Computed properties of Hf4GaP (I422)

This crystal was built from Hf4AlP (I422; itself a constructed crystal) by replacing Al by Ga.

Our DFT code relaxed the cell in r2SCAN, with our DFT code's soft PAW datasets, plane waves to 500 eV, Gaussian smearing of 0.1 eV. A copy was also relaxed with PBEsol (our DFT code).

Computing times, on virtual CPUs of a shared AMD EPYC server
Method | k-points | One run
r2SCAN (our DFT code) | 8×8×8 | 84 s on 1 CPU
PBEsol (our DFT code) | 8×8×8 | 52 s on 1 CPU
v2-sregTM (VASP) | 8×8×8 | not given
r2SCAN+D3(BJ) (our DFT code) | 8×8×8 | 48 s on 1 CPU
HSE06 (our DFT code) | 7×7×7 | 2.6 min on 6 CPUs
One run is the wall time to compute the 6-atom cell from scratch, at fixed geometry with those k-points, plus any analysis of its bands, orbitals and charges, which differs between methods.

The formation energy's elemental references include orthorhombic P. The plasma energy is the unscreened one, from the bands' slopes on the Fermi surface, which was sampled on a fine grid of its own, and not on the k-mesh. It is not the plasmon's energy, which is shifted by transitions between bands. Among metals that have been measured, Drude fits to optical data mostly come within 10% of such values for simple and noble metals. They are up to about 40% lower for transition metals and their compounds, and lower still for strongly correlated ones. The mean over directions is a root mean square, and can be far from the value in any one direction: here the values in the basal plane and along c differ by a factor of up to 1.5. Spin-orbit coupling can matter with Hf: in tests on metals with 5d elements, it lowered the plasma energy by 5% typically and 17% at most. The resistivity is only the part that phonons cause in a perfect, ordered crystal, by the Boltzmann equation with harmonic phonons and no thermal expansion. In tests, half of 74 compounds measured 1.1 to 2 times r2SCAN's value, or 1.2 to 2.1 times PBEsol's, in part from their defects. A quarter measured more, carbides often several times as much, and a few about a third less than was computed. Spin-orbit coupling is left out, and can matter with Hf: in tests with Ta, W, Re, Ir and Pt, leaving it out put the resistivity 4 to 36% low. The mean over directions is the inverse of the mean conductivity, and is near a polycrystal's value.

Property | r2SCAN | PBEsol
Formation energy (eV/atom) | −0.822 | −0.804
Volume per atom (Å³) | 18.54 | 18.11
Resistivity from phonons at 300 K (mean over directions), in μΩ cm | 30.6 | 26.8
Drude plasma energy (mean over directions), in eV | 3.29 | 3.40

It has no band gap in r2SCAN, and the states at the Fermi level are mainly Hf d. It has none in HSE06 either.

At 0 K, r2SCAN finds no imaginary vibration in a supercell of 48 atoms.

The crystal is tetragonal (I422). Its primitive cell in extended XYZ format, in Å:
6
Lattice="-3.2654 3.2654 2.6082 3.2654 -3.2654 2.6082 3.2654 3.2654 -2.6082" pbc="T T T"
Ga 0 0 0
P 0 0 2.608
Hf 1.02 4.286 1.304
Hf 2.245 1.02 1.304
Hf -1.02 2.245 1.304
Hf 4.286 -1.02 1.304